Relaxed structures: P-4m2 InGaAs2(100) [zincblende (110)] on P3221 SiO2(10-11)

4 cells of InGaAs2(100) on 3 of SiO2(10-11), with [011] along [2-1-1-3]; the film is strained by +1.8% and +0.3% in the plane and −0.4% along its normal. The learned potential PET-MAD placed the film on the substrate, for up to three pairs of terminations. DFT then relaxed up to 6 Å on each side of the interface, with the rest of the substrate held and the rest of the film rigid, and the same atoms of each slab alone.

The interface (48 As, 24 Ga, 24 In, 108 O and 54 Si atoms), relaxed in r2SCAN+rVV10:
258
Lattice="2.437 6.8404 0 -12.185 6.8404 0 0 0 57.6" pbc="T T F"
O -8.968 6.982 7.23
O -4.094 6.982 7.23
O 0.78 6.982 7.23
O -6.568 5.485 7.377
O -1.694 5.485 7.377
O -9.005 12.325 7.377
Si -7.606 6.693 7.84
Si -2.732 6.693 7.84
Si 2.142 6.693 7.84
O -3.172 3.316 7.962
O -10.483 10.157 7.962
O -5.609 10.157 7.962
Si -6.869 4.304 8.42
Si -1.995 4.304 8.42
Si -9.306 11.144 8.42
O -11.675 7.887 8.574
O -6.801 7.887 8.574
O -1.927 7.887 8.574
Si -4.204 2.579 8.968
Si 0.67 2.579 8.968
O -5.615 3.442 8.984
O -0.741 3.442 8.984
Si -6.641 9.419 8.968
O -8.052 10.282 8.984
O -7.765 5.482 9.419
O -2.891 5.482 9.419
O -10.202 12.323 9.419
O -3.419 2.608 10.417
O -10.73 9.449 10.417
O -5.856 9.449 10.417
Si -8.576 5.924 10.809
Si -3.702 5.924 10.809
Si 1.172 5.924 10.809
O -8.772 7.538 10.788
O -3.898 7.538 10.788
O 0.976 7.538 10.788
O -5.158 5.261 11.01
O -0.284 5.261 11.01
O -7.595 12.101 11.01
Si -2.355 1.904 11.427
Si -9.666 8.745 11.427
Si -4.792 8.745 11.427
O -1.33 3.045 12.006
O -7.618 5.372 11.985
O -2.744 5.372 11.985
O -8.641 9.886 12.006
O -3.767 9.886 12.006
O -10.055 12.213 11.985
Si -6.179 4.657 12.133
Si -1.305 4.657 12.133
Si -8.616 11.497 12.133
O -10.51 8.105 12.643
O -5.636 8.105 12.643
O -0.762 8.105 12.643
O -5.636 5.041 13.601
O -0.762 5.041 13.601
O -8.073 11.881 13.601
Si -11.053 8.488 14.111
Si -6.179 8.488 14.111
Si -1.305 8.488 14.111
O -3.767 3.26 14.237
O 1.107 3.26 14.237
O -6.204 10.1 14.237
O -0.345 1.033 14.306
O -7.656 7.874 14.306
O -2.782 7.874 14.306
Si -4.701 4.455 14.782
Si 0.173 4.455 14.782
Si -7.138 11.295 14.782
O -8.641 5.65 15.327
O -3.767 5.65 15.327
O 1.107 5.65 15.327
O -10.093 7.877 15.259
O -5.219 7.877 15.259
O -0.345 7.877 15.259
Si -8.616 7.262 15.454
Si -3.742 7.262 15.454
Si 1.132 7.262 15.454
O -5.636 3.869 15.964
O -0.762 3.869 15.964
O -8.073 10.709 15.964
O -0.762 0.805 16.922
O -8.073 7.645 16.922
O -3.199 7.645 16.922
Si -6.179 4.253 17.432
Si -1.305 4.253 17.432
Si -8.616 11.093 17.432
O -2.782 3.638 17.627
O -6.204 5.864 17.559
O -1.33 5.864 17.559
O -10.093 10.478 17.627
O -5.219 10.478 17.627
O -8.641 12.705 17.559
Si -12.012 7.059 18.104
Si -7.138 7.059 18.104
Si -2.264 7.059 18.104
O -5.219 3.641 18.581
O -0.345 3.641 18.581
O -11.078 8.255 18.649
O -6.204 8.255 18.649
O -1.33 8.255 18.649
O -7.656 10.481 18.581
Si -3.742 3.026 18.776
Si -11.053 9.866 18.776
Si -6.179 9.866 18.776
O -8.073 6.474 19.286
O -3.199 6.474 19.286
O 1.675 6.474 19.286
O -3.199 3.41 20.244
O -10.51 10.25 20.244
O -5.636 10.25 20.244
Si 1.167 6.928 20.732
O -1.235 1.702 20.818
Si -8.506 6.846 20.804
Si -3.776 6.78 20.77
O -8.53 8.471 20.847
O -0.327 6.372 20.907
O -5.134 5.957 21.045
O -4.023 8.36 21
O -9.978 6.25 21.073
Si -9.502 9.653 21.345
Si -2.166 2.89 21.379
Si -4.896 9.603 21.536
O -1.222 4.104 21.864
O -2.721 6.293 21.877
O 2.125 6.287 21.851
O -8.608 10.86 21.917
O -7.509 6.291 21.963
O -6.366 3.902 22.139
Si -1.243 5.713 22.057
Si -8.615 12.47 22.109
Si -6.121 5.495 22.248
O -10.466 9.02 22.474
O -3.015 2.301 22.632
O -5.889 9.096 22.748
O -0.69 6.157 23.505
O -8.279 12.782 23.642
O -5.492 5.77 23.732
Si -11.024 9.615 23.849
O 1.164 4.386 23.858
O -3.178 4.474 24.044
O -0.288 2.141 24.135
Si -3.39 2.874 24.089
Si -6.17 9.541 24.296
O -6.322 11.138 24.297
O -2.513 9.49 24.431
Si 0.324 5.551 24.6
O -3.36 7.033 24.559
Si -4.155 5.618 24.67
Si -9.736 5.481 24.833
O -10.02 9.179 25.014
O -8.748 6.755 25.06
O -7.439 8.911 25.074
O 1.274 6.713 25.185
O -4.935 9.056 25.24
O -2.581 2.127 25.278
Si -3.428 8.473 25.254
Si -1.082 1.479 25.396
Si -8.832 8.272 25.579
O -0.536 4.901 25.795
O -4.343 5.283 26.241
O -8.114 11.945 26.159
As -7.476 4.77 27.389
Ga -0.102 2.058 27.503
As -0.778 4.551 27.531
As -2.964 8.123 27.539
Ga -3.168 5.638 27.629
As -9.863 8.052 27.715
Ga -9.782 5.529 27.794
Ga -5.012 9.355 28.146
In 0.863 5.632 29.408
In -3.831 2.224 29.515
As -1.335 1.401 29.566
In -6.475 5.56 29.632
As -8.786 11.715 29.659
As -3.968 4.819 29.764
As -6.326 8.196 29.798
In -8.752 9.132 29.761
As -0.375 4.717 31.593
As -2.775 8.133 31.603
Ga -0.308 2.215 31.68
As -7.769 4.703 31.724
Ga -2.694 5.634 31.708
As -10.178 8.132 31.703
Ga -5.113 9.056 31.747
Ga -7.652 12.487 31.697
As -1.436 1.417 33.736
As -3.873 4.837 33.736
In -6.386 5.629 33.736
In 0.925 5.629 33.736
As -6.31 8.257 33.736
In -8.823 9.049 33.736
In -1.512 9.049 33.736
As -8.747 11.677 33.736
Ga -0.292 2.199 35.791
As -7.714 4.692 35.791
As -0.403 4.692 35.791
Ga -2.729 5.619 35.791
As -10.151 8.112 35.791
As -2.84 8.112 35.791
Ga -5.166 9.039 35.791
Ga -7.603 12.459 35.791
As -1.436 1.417 37.847
As -3.873 4.837 37.847
In -6.386 5.629 37.847
In 0.925 5.629 37.847
As -6.31 8.257 37.847
In -8.823 9.049 37.847
In -1.512 9.049 37.847
As -8.747 11.677 37.847
Ga -0.292 2.199 39.902
As -7.714 4.692 39.902
As -0.403 4.692 39.902
Ga -2.729 5.619 39.902
As -10.151 8.112 39.902
As -2.84 8.112 39.902
Ga -5.166 9.039 39.902
Ga -7.603 12.459 39.902
As -1.436 1.417 41.957
As -3.873 4.837 41.957
In -6.386 5.629 41.957
In 0.925 5.629 41.957
As -6.31 8.257 41.957
In -8.823 9.049 41.957
In -1.512 9.049 41.957
As -8.747 11.677 41.957
Ga -0.292 2.199 44.013
As -7.714 4.692 44.013
As -0.403 4.692 44.013
Ga -2.729 5.619 44.013
As -10.151 8.112 44.013
As -2.84 8.112 44.013
Ga -5.166 9.039 44.013
Ga -7.603 12.459 44.013
As -1.416 1.419 46.072
As -3.853 4.839 46.072
In -6.38 5.621 46.054
In 0.931 5.621 46.054
As -6.29 8.259 46.072
In -8.817 9.041 46.054
In -1.506 9.041 46.054
As -8.727 11.679 46.072
As -7.726 4.702 48.143
As -0.415 4.702 48.143
As -10.164 8.122 48.143
As -2.853 8.122 48.143
Ga -0.31 2.206 48.177
Ga -2.748 5.626 48.177
Ga -5.184 9.047 48.177
Ga -7.621 12.467 48.177
In -3.607 2.447 49.735
In -6.044 5.867 49.735
In 1.267 5.867 49.735
In -8.481 9.287 49.735
As -1.259 1.543 50.355
As -3.696 4.963 50.355
As -6.133 8.383 50.355
As -8.57 11.803 50.355

The strained slab of P-4m2 InGaAs2(100) [zincblende (110)] alone (48 As, 24 Ga and 24 In atoms), relaxed in r2SCAN+rVV10:
96
Lattice="2.437 6.8404 0 -12.185 6.8404 0 0 0 38.4" pbc="T T F"
As -7.628 4.769 7.668
As -0.315 4.77 7.665
As -10.064 8.191 7.666
As -2.753 8.188 7.667
Ga 0.024 2.436 8.435
Ga -9.725 5.857 8.435
Ga -2.412 5.855 8.435
Ga -4.85 9.276 8.436
In -6.416 5.606 9.881
In 0.896 5.607 9.88
In -8.853 9.027 9.88
In -1.542 9.027 9.88
As -1.465 1.395 10.066
As -3.903 4.815 10.066
As -6.34 8.235 10.066
As -8.777 11.655 10.066
As -7.71 4.718 12.027
As -0.399 4.718 12.026
As -10.147 8.139 12.026
As -2.836 8.138 12.026
Ga -0.298 2.216 12.099
Ga -2.735 5.636 12.099
Ga -5.172 9.057 12.099
Ga -7.609 12.477 12.099
As -1.451 1.417 14.12
As -3.888 4.838 14.12
In -6.402 5.63 14.12
In 0.91 5.63 14.12
As -6.325 8.258 14.12
In -8.838 9.05 14.12
In -1.527 9.05 14.12
As -8.762 11.678 14.12
Ga -0.307 2.2 16.176
As -7.729 4.693 16.176
As -0.418 4.693 16.176
Ga -2.744 5.62 16.176
As -10.166 8.113 16.176
As -2.855 8.113 16.176
Ga -5.181 9.04 16.176
Ga -7.618 12.46 16.176
As -1.451 1.417 18.231
As -3.888 4.838 18.231
In -6.402 5.63 18.231
In 0.91 5.63 18.231
As -6.325 8.258 18.231
In -8.838 9.05 18.231
In -1.527 9.05 18.231
As -8.762 11.678 18.231
Ga -0.307 2.2 20.287
As -7.729 4.693 20.286
As -0.418 4.693 20.286
Ga -2.744 5.62 20.287
As -10.166 8.113 20.286
As -2.855 8.113 20.286
Ga -5.181 9.04 20.287
Ga -7.618 12.46 20.287
As -1.451 1.417 22.342
As -3.888 4.838 22.342
In -6.402 5.63 22.342
In 0.91 5.63 22.342
As -6.325 8.258 22.342
In -8.838 9.05 22.342
In -1.527 9.05 22.342
As -8.762 11.678 22.342
Ga -0.307 2.2 24.397
As -7.729 4.693 24.397
As -0.418 4.693 24.397
Ga -2.744 5.62 24.397
As -10.166 8.113 24.397
As -2.855 8.113 24.397
Ga -5.181 9.04 24.397
Ga -7.618 12.46 24.397
In -6.395 5.622 26.438
In 0.916 5.622 26.438
In -8.832 9.042 26.438
In -1.521 9.042 26.438
As -1.431 1.42 26.456
As -3.868 4.84 26.456
As -6.305 8.26 26.456
As -8.742 11.68 26.456
As -7.742 4.703 28.528
As -0.43 4.703 28.528
As -10.178 8.123 28.528
As -2.867 8.123 28.528
Ga -0.325 2.207 28.562
Ga -2.762 5.628 28.562
Ga -5.199 9.048 28.562
Ga -7.636 12.468 28.562
In -3.622 2.448 30.12
In -6.059 5.868 30.12
In 1.252 5.868 30.12
In -8.496 9.289 30.12
As -1.274 1.544 30.739
As -3.711 4.964 30.739
As -6.148 8.384 30.739
As -8.585 11.804 30.739

The interface (48 As, 24 Ga, 24 In, 108 O and 54 Si atoms), relaxed in r2SCAN+rVV10:
258
Lattice="2.437 6.8404 0 -12.185 6.8404 0 0 0 57.6" pbc="T T F"
O -8.968 6.982 7.125
O -4.094 6.982 7.125
O 0.78 6.982 7.125
O -6.568 5.485 7.272
O -1.694 5.485 7.272
O -9.005 12.325 7.272
Si -7.606 6.693 7.735
Si -2.732 6.693 7.735
Si 2.142 6.693 7.735
O -3.172 3.316 7.857
O -10.483 10.157 7.857
O -5.609 10.157 7.857
Si -6.869 4.304 8.315
Si -1.995 4.304 8.315
Si -9.306 11.144 8.315
O -11.675 7.887 8.469
O -6.801 7.887 8.469
O -1.927 7.887 8.469
Si -4.204 2.579 8.863
Si 0.67 2.579 8.863
O -5.615 3.442 8.879
O -0.741 3.442 8.879
Si -6.641 9.419 8.863
O -8.052 10.282 8.879
O -7.765 5.482 9.314
O -2.891 5.482 9.314
O -10.202 12.323 9.314
O -3.419 2.608 10.312
O -10.73 9.449 10.312
O -5.856 9.449 10.312
Si -8.576 5.924 10.704
Si -3.702 5.924 10.704
Si 1.172 5.924 10.704
O -8.772 7.538 10.683
O -3.898 7.538 10.683
O 0.976 7.538 10.683
O -5.158 5.261 10.905
O -0.284 5.261 10.905
O -7.595 12.101 10.905
Si -2.355 1.904 11.322
Si -9.666 8.745 11.322
Si -4.792 8.745 11.322
O -1.33 3.045 11.901
O -7.618 5.372 11.88
O -2.744 5.372 11.88
O -8.641 9.886 11.901
O -3.767 9.886 11.901
O -10.055 12.213 11.88
Si -6.179 4.657 12.027
Si -1.305 4.657 12.027
Si -8.616 11.497 12.027
O -10.51 8.105 12.537
O -5.636 8.105 12.537
O -0.762 8.105 12.537
O -5.636 5.041 13.496
O -0.762 5.041 13.496
O -8.073 11.881 13.496
Si -11.053 8.488 14.006
Si -6.179 8.488 14.006
Si -1.305 8.488 14.006
O -3.767 3.26 14.132
O 1.107 3.26 14.132
O -6.204 10.1 14.132
O -0.345 1.033 14.201
O -7.656 7.874 14.201
O -2.782 7.874 14.201
Si -4.701 4.455 14.677
Si 0.173 4.455 14.677
Si -7.138 11.295 14.677
O -8.641 5.65 15.222
O -3.767 5.65 15.222
O 1.107 5.65 15.222
O -10.093 7.877 15.154
O -5.219 7.877 15.154
O -0.345 7.877 15.154
Si -8.616 7.262 15.349
Si -3.742 7.262 15.349
Si 1.132 7.262 15.349
O -5.636 3.869 15.859
O -0.762 3.869 15.859
O -8.073 10.709 15.859
O -0.762 0.805 16.817
O -8.073 7.645 16.817
O -3.199 7.645 16.817
Si -6.179 4.253 17.327
Si -1.305 4.253 17.327
Si -8.616 11.093 17.327
O -2.782 3.638 17.522
O -6.204 5.864 17.454
O -1.33 5.864 17.454
O -10.093 10.478 17.522
O -5.219 10.478 17.522
O -8.641 12.705 17.454
Si -12.012 7.059 17.999
Si -7.138 7.059 17.999
Si -2.264 7.059 17.999
O -5.219 3.641 18.476
O -0.345 3.641 18.476
O -11.078 8.255 18.544
O -6.204 8.255 18.544
O -1.33 8.255 18.544
O -7.656 10.481 18.476
Si -3.742 3.026 18.671
Si -11.053 9.866 18.671
Si -6.179 9.866 18.671
O -8.073 6.474 19.181
O -3.199 6.474 19.181
O 1.675 6.474 19.181
O -3.199 3.41 20.139
O -10.51 10.25 20.139
O -5.636 10.25 20.139
Si 1.177 6.905 20.645
O -1.245 1.679 20.723
Si -3.757 6.796 20.671
Si -8.529 6.875 20.674
O -8.527 8.496 20.736
O -5.145 6.012 20.915
O -10.014 6.296 20.874
O -0.303 6.344 20.892
O -3.986 8.381 20.898
Si -9.483 9.688 21.24
Si -2.186 2.863 21.273
Si -4.869 9.62 21.429
O -1.243 4.074 21.747
O -7.555 6.297 21.835
O -2.712 6.299 21.788
O 2.15 6.279 21.761
O -8.563 10.887 21.789
O -6.343 3.938 21.995
Si -1.252 5.667 22.008
Si -8.569 12.497 21.973
Si -6.147 5.537 22.098
O -10.423 9.095 22.408
O -3.078 2.272 22.497
O -5.822 9.11 22.68
O -10.524 6.009 23.452
O -0.741 5.967 23.508
O -5.554 5.862 23.575
Si -10.996 9.67 23.783
Si -3.494 2.876 23.931
O 1.348 4.423 23.913
O -3.297 4.474 23.863
O -0.359 2.446 23.976
Si -6.154 9.547 24.219
O -6.219 11.148 24.246
O -2.61 9.457 24.293
Si -4.255 5.615 24.534
Si 0.449 5.613 24.545
O -3.391 7 24.534
Si -9.681 5.486 24.721
O 1.402 6.894 24.69
O -7.51 8.976 24.904
O -10.154 8.979 24.962
Si -1.116 1.595 25.144
O -2.652 2.157 25.117
O -8.69 6.73 25.104
Si -3.447 8.449 25.211
O -4.991 8.994 25.249
Si -8.829 8.271 25.52
O -8.181 11.903 25.935
O -0.147 5.272 25.999
O -4.54 5.205 26.053
In -0.102 2.016 27.418
As -7.367 4.899 27.48
As -2.825 8.14 27.491
As -0.614 4.642 27.611
In -3.176 5.541 27.565
As -9.759 8.155 27.744
In -7.429 12.337 27.814
In -5.136 9.259 27.991
As -1.633 1.249 29.472
Ga 0.753 5.61 29.523
Ga -1.517 9.006 29.534
As -9.098 11.504 29.608
As -4.232 4.602 29.713
Ga -6.58 5.461 29.674
As -6.595 7.995 29.695
Ga -8.828 9.05 29.766
In -0.414 2.134 31.634
As -0.29 4.771 31.631
As -2.684 8.178 31.606
As -7.673 4.756 31.741
In -2.791 5.548 31.682
As -10.075 8.199 31.701
In -5.204 8.967 31.696
In -7.745 12.416 31.659
As -1.717 1.21 33.723
As -4.154 4.63 33.723
Ga -6.48 5.557 33.723
Ga 0.831 5.557 33.723
As -6.591 8.05 33.723
Ga -8.917 8.977 33.723
Ga -1.606 8.977 33.723
As -9.028 11.47 33.723
In -0.389 2.147 35.778
As -7.624 4.775 35.778
As -0.313 4.775 35.778
In -2.826 5.567 35.778
As -10.061 8.195 35.778
As -2.75 8.195 35.778
In -5.263 8.988 35.778
In -7.7 12.408 35.778
As -1.717 1.21 37.833
As -4.154 4.63 37.833
Ga -6.48 5.557 37.834
Ga 0.831 5.557 37.834
As -6.591 8.05 37.833
Ga -8.917 8.977 37.834
Ga -1.606 8.977 37.834
As -9.028 11.47 37.833
In -0.389 2.147 39.889
As -7.624 4.775 39.889
As -0.313 4.775 39.889
In -2.826 5.567 39.889
As -10.061 8.195 39.889
As -2.75 8.195 39.889
In -5.263 8.988 39.889
In -7.7 12.408 39.889
As -1.717 1.21 41.944
As -4.154 4.63 41.944
Ga -6.48 5.557 41.944
Ga 0.831 5.557 41.944
As -6.591 8.05 41.944
Ga -8.917 8.977 41.944
Ga -1.606 8.977 41.944
As -9.028 11.47 41.944
In -0.389 2.147 43.999
As -7.624 4.775 44
As -0.313 4.775 44
In -2.826 5.567 43.999
As -10.061 8.195 44
As -2.75 8.195 44
In -5.263 8.988 43.999
In -7.7 12.408 43.999
Ga -6.475 5.582 46.028
Ga 0.836 5.582 46.028
Ga -8.912 9.002 46.028
Ga -1.601 9.002 46.028
As -1.7 1.244 46.087
As -4.137 4.664 46.087
As -6.574 8.084 46.087
As -9.011 11.504 46.087
As -7.644 4.773 48.063
As -0.333 4.773 48.063
As -10.081 8.193 48.063
As -2.77 8.193 48.063
In -0.418 2.142 48.243
In -2.855 5.562 48.243
In -5.292 8.982 48.243
In -7.729 12.402 48.243
Ga -3.733 2.38 49.708
Ga -6.17 5.8 49.708
Ga 1.141 5.8 49.708
Ga -8.607 9.22 49.708
As -1.627 1.3 50.46
As -4.064 4.721 50.46
As -6.501 8.141 50.46
As -8.938 11.561 50.46

The strained slab of P-4m2 InGaAs2(100) [zincblende (110)] alone (48 As, 24 Ga and 24 In atoms), relaxed in r2SCAN+rVV10:
96
Lattice="2.437 6.8404 0 -12.185 6.8404 0 0 0 38.4" pbc="T T F"
As -7.458 4.885 7.674
As -0.147 4.884 7.674
As -9.895 8.305 7.674
As -2.584 8.305 7.674
In -0.056 2.372 8.292
In -9.804 5.792 8.293
In -2.493 5.792 8.292
In -4.93 9.212 8.292
Ga -6.513 5.544 9.848
Ga 0.798 5.544 9.847
Ga -8.95 8.965 9.847
Ga -1.639 8.965 9.847
As -1.741 1.203 9.88
As -4.178 4.623 9.88
As -6.615 8.044 9.88
As -9.052 11.464 9.881
As -7.62 4.778 11.948
As -0.309 4.778 11.947
As -10.057 8.199 11.947
As -2.745 8.198 11.947
In -0.397 2.14 11.962
In -2.834 5.56 11.962
In -5.271 8.98 11.962
In -7.708 12.401 11.962
As -1.738 1.213 14.006
As -4.175 4.633 14.006
Ga -6.502 5.561 14.006
Ga 0.81 5.561 14.006
As -6.612 8.054 14.006
Ga -8.938 8.981 14.006
Ga -1.627 8.981 14.006
As -9.049 11.474 14.006
In -0.411 2.151 16.061
As -7.645 4.778 16.061
As -0.334 4.778 16.061
In -2.848 5.571 16.061
As -10.082 8.199 16.061
As -2.771 8.199 16.061
In -5.285 8.991 16.061
In -7.722 12.411 16.061
As -1.738 1.213 18.117
As -4.175 4.633 18.117
Ga -6.502 5.561 18.117
Ga 0.81 5.561 18.117
As -6.612 8.054 18.117
Ga -8.938 8.981 18.117
Ga -1.627 8.981 18.117
As -9.049 11.474 18.117
In -0.411 2.151 20.172
As -7.645 4.778 20.172
As -0.334 4.778 20.172
In -2.848 5.571 20.172
As -10.082 8.199 20.172
As -2.771 8.199 20.172
In -5.285 8.991 20.172
In -7.722 12.411 20.172
As -1.738 1.213 22.228
As -4.175 4.633 22.228
Ga -6.502 5.561 22.228
Ga 0.81 5.561 22.228
As -6.612 8.054 22.228
Ga -8.938 8.981 22.228
Ga -1.627 8.981 22.228
As -9.049 11.474 22.228
In -0.411 2.151 24.283
As -7.645 4.778 24.283
As -0.334 4.778 24.283
In -2.848 5.571 24.283
As -10.082 8.199 24.283
As -2.771 8.199 24.283
In -5.285 8.991 24.283
In -7.722 12.411 24.283
Ga -6.496 5.585 26.311
Ga 0.815 5.585 26.311
Ga -8.933 9.006 26.311
Ga -1.622 9.006 26.311
As -1.721 1.247 26.371
As -4.159 4.667 26.371
As -6.596 8.087 26.371
As -9.033 11.508 26.371
As -7.666 4.776 28.346
As -0.354 4.776 28.346
As -10.102 8.196 28.346
As -2.792 8.196 28.346
In -0.439 2.145 28.526
In -2.876 5.565 28.526
In -5.313 8.985 28.526
In -7.75 12.406 28.526
Ga -3.754 2.383 29.991
Ga -6.191 5.803 29.991
Ga 1.12 5.803 29.991
Ga -8.628 9.223 29.991
As -1.648 1.304 30.743
As -4.085 4.724 30.743
As -6.522 8.144 30.743
As -8.959 11.565 30.743

The interface (48 As, 24 Ga, 24 In, 108 O and 54 Si atoms), relaxed in r2SCAN+rVV10:
258
Lattice="2.437 6.8404 0 -12.185 6.8404 0 0 0 57.6" pbc="T T F"
O -0.618 2.595 6.609
O -7.929 9.435 6.609
O -3.055 9.435 6.609
Si -1.241 3.105 7.903
Si -8.552 9.945 7.903
Si -3.678 9.945 7.903
O -6.097 4.836 8.102
O -1.223 4.836 8.102
O -8.534 11.677 8.102
O -2.802 2.795 8.29
O -10.113 9.635 8.29
O -5.239 9.635 8.29
Si -6.719 5.871 9.065
Si -1.845 5.871 9.065
Si -9.156 12.712 9.065
O -11.034 7.322 9.161
O -6.16 7.322 9.161
O -1.286 7.322 9.161
O -0.416 2.668 9.298
O -7.727 9.509 9.298
O -2.853 9.509 9.298
Si -3.779 2.146 9.352
Si -11.091 8.986 9.352
Si -6.216 8.986 9.352
O -8.015 5.514 9.907
O -3.141 5.514 9.907
O 1.733 5.514 9.907
O -3.243 2.411 10.859
O -10.554 9.251 10.859
O -5.68 9.251 10.859
Si -8.625 5.906 11.381
Si -3.751 5.906 11.381
Si 1.123 5.906 11.381
O -5.261 5.304 11.476
O -0.387 5.304 11.476
O -8.641 7.499 11.484
O -3.767 7.499 11.484
O 1.107 7.499 11.484
O -7.698 12.145 11.476
Si -2.279 1.862 12.01
Si -9.59 8.702 12.01
Si -4.716 8.702 12.01
O -7.673 5.252 12.497
O -2.799 5.252 12.497
O -10.11 12.092 12.497
O -1.33 3.045 12.556
O -8.641 9.886 12.556
O -3.767 9.886 12.556
Si -6.179 4.657 12.682
Si -1.305 4.657 12.682
Si -8.616 11.497 12.682
O -10.51 8.105 13.192
O -5.636 8.105 13.192
O -0.762 8.105 13.192
O -5.636 5.041 14.151
O -0.762 5.041 14.151
O -8.073 11.881 14.151
Si -11.053 8.488 14.661
Si -6.179 8.488 14.661
Si -1.305 8.488 14.661
O -3.767 3.26 14.787
O 1.107 3.26 14.787
O -6.204 10.1 14.787
O -0.345 1.033 14.855
O -7.656 7.874 14.855
O -2.782 7.874 14.855
Si -4.701 4.455 15.332
Si 0.173 4.455 15.332
Si -7.138 11.295 15.332
O -10.093 7.877 15.809
O -5.219 7.877 15.809
O -0.345 7.877 15.809
O -8.641 5.65 15.877
O -3.767 5.65 15.877
O 1.107 5.65 15.877
Si -8.616 7.262 16.004
Si -3.742 7.262 16.004
Si 1.132 7.262 16.004
O -5.636 3.869 16.514
O -0.762 3.869 16.514
O -8.073 10.709 16.514
O -0.762 0.805 17.472
O -8.073 7.645 17.472
O -3.199 7.645 17.472
Si -6.179 4.253 17.982
Si -1.305 4.253 17.982
Si -8.616 11.093 17.982
O -6.204 5.864 18.109
O -1.33 5.864 18.109
O -8.641 12.705 18.109
O -2.782 3.638 18.177
O -10.093 10.478 18.177
O -5.219 10.478 18.177
Si -12.012 7.059 18.654
Si -7.138 7.059 18.654
Si -2.264 7.059 18.654
O -5.219 3.641 19.13
O -0.345 3.641 19.13
O -7.656 10.481 19.13
O -11.078 8.255 19.199
O -6.204 8.255 19.199
O -1.33 8.255 19.199
Si -3.742 3.026 19.325
Si -11.053 9.866 19.325
Si -6.179 9.866 19.325
O -8.073 6.474 19.835
O -3.199 6.474 19.835
O 1.675 6.474 19.835
O -3.199 3.41 20.794
O -10.51 10.25 20.794
O -5.636 10.25 20.794
O -1.286 1.572 21.434
Si -8.454 6.752 21.417
Si 1.43 6.822 21.419
Si -3.48 6.866 21.385
O -3.673 8.473 21.387
O -8.991 8.265 21.652
O -9.584 5.689 21.839
Si -2.222 2.792 21.901
O -4.788 6.101 21.875
Si -4.641 9.648 21.907
O 0.195 6.005 22.02
Si -9.81 9.592 22.099
O -1.269 3.947 22.439
O -6.19 4.021 22.434
O -2.301 6.436 22.392
O -7.234 6.484 22.447
O -9.514 13.303 22.396
O -8.804 10.719 22.646
Si -1.082 5.488 22.845
Si -5.964 5.56 22.822
Si -8.372 12.249 22.846
O -3.31 2.314 22.956
O -5.637 9.023 23.007
O -10.935 9.3 23.228
Si -3.857 2.471 24.434
O -5.588 5.579 24.402
O -7.964 12.414 24.429
O -0.936 5.468 24.451
O -3.019 9.06 24.453
Si -6.157 9.354 24.477
O -7.724 9.071 24.631
Si -11.312 9.136 24.8
O -5.845 10.904 24.841
O -0.515 1.482 24.959
O -3.57 3.96 25.024
O -0.724 8.081 25.177
O -3.41 6.61 25.329
Si -9.12 5.321 25.419
O -8.178 6.613 25.39
Si -4.392 5.304 25.487
O -10.066 8.38 25.48
O -5.353 8.395 25.5
O 0.663 3.719 25.556
Si -3.746 8.171 25.579
Si -8.489 8.17 25.742
Si -0.186 5.068 25.828
Si -1.743 0.997 25.923
O 0.9 6.23 26.14
O -3.286 8.73 27.027
O -7.992 8.487 27.213
O -2.007 1.725 27.282
As -6.918 11.71 27.82
As -1.569 4.931 27.881
Ga -4.178 5.554 27.932
As -11.198 8.495 28.224
Ga -6.712 9.229 28.289
As -4.339 8.123 28.395
Ga -1.222 2.569 28.663
Ga -8.832 13.012 28.715
In -7.74 5.814 29.961
In -0.394 5.963 30.04
As -5.21 4.975 30.122
In -2.837 9.207 30.301
As -2.734 1.715 30.393
As -7.58 8.426 30.416
In -10.047 9.234 30.379
As -10.121 11.871 30.39
As -1.684 4.975 32.199
As -6.554 11.781 32.193
Ga -4.052 5.798 32.267
Ga -1.608 2.479 32.392
As -4.157 8.296 32.352
As -11.484 8.356 32.368
Ga -6.43 9.278 32.384
Ga -8.902 12.717 32.363
As -2.743 1.634 34.372
As -5.18 5.054 34.372
In -7.694 5.846 34.372
In -0.383 5.846 34.372
As -7.617 8.474 34.372
In -10.131 9.266 34.372
In -2.82 9.266 34.372
As -10.054 11.894 34.372
Ga -1.599 2.416 36.428
As -1.71 4.909 36.428
Ga -4.037 5.836 36.428
As -11.458 8.329 36.428
As -4.147 8.329 36.428
Ga -6.473 9.256 36.428
As -6.584 11.749 36.428
Ga -8.911 12.676 36.428
As -2.743 1.634 38.483
As -5.18 5.054 38.483
In -7.694 5.846 38.483
In -0.383 5.846 38.483
As -7.617 8.474 38.483
In -10.131 9.266 38.483
In -2.82 9.266 38.483
As -10.054 11.894 38.483
Ga -1.599 2.416 40.538
As -1.71 4.909 40.538
Ga -4.037 5.836 40.538
As -11.458 8.329 40.538
As -4.147 8.329 40.538
Ga -6.473 9.256 40.538
As -6.584 11.749 40.538
Ga -8.911 12.676 40.538
As -2.743 1.634 42.594
As -5.18 5.054 42.594
In -7.694 5.846 42.594
In -0.383 5.846 42.594
As -7.617 8.474 42.594
In -10.131 9.266 42.594
In -2.82 9.266 42.594
As -10.054 11.894 42.594
Ga -1.599 2.416 44.649
As -1.71 4.909 44.649
Ga -4.037 5.836 44.649
As -11.458 8.329 44.649
As -4.147 8.329 44.649
Ga -6.473 9.256 44.649
As -6.584 11.749 44.649
Ga -8.911 12.676 44.649
As -2.723 1.636 46.708
As -5.16 5.056 46.708
In -7.687 5.838 46.69
In -0.376 5.838 46.69
As -7.597 8.476 46.708
In -10.124 9.258 46.69
In -2.813 9.258 46.69
As -10.034 11.896 46.708
Ga -1.618 2.424 48.814
As -1.723 4.919 48.78
Ga -4.055 5.844 48.814
As -11.471 8.339 48.78
As -4.16 8.339 48.78
Ga -6.492 9.264 48.814
As -6.597 11.759 48.78
Ga -8.929 12.684 48.814
In -7.351 6.084 50.372
In -0.04 6.084 50.372
In -9.788 9.505 50.372
In -2.477 9.505 50.372
As -2.566 1.76 50.991
As -5.003 5.18 50.991
As -7.44 8.6 50.991
As -9.877 12.021 50.991
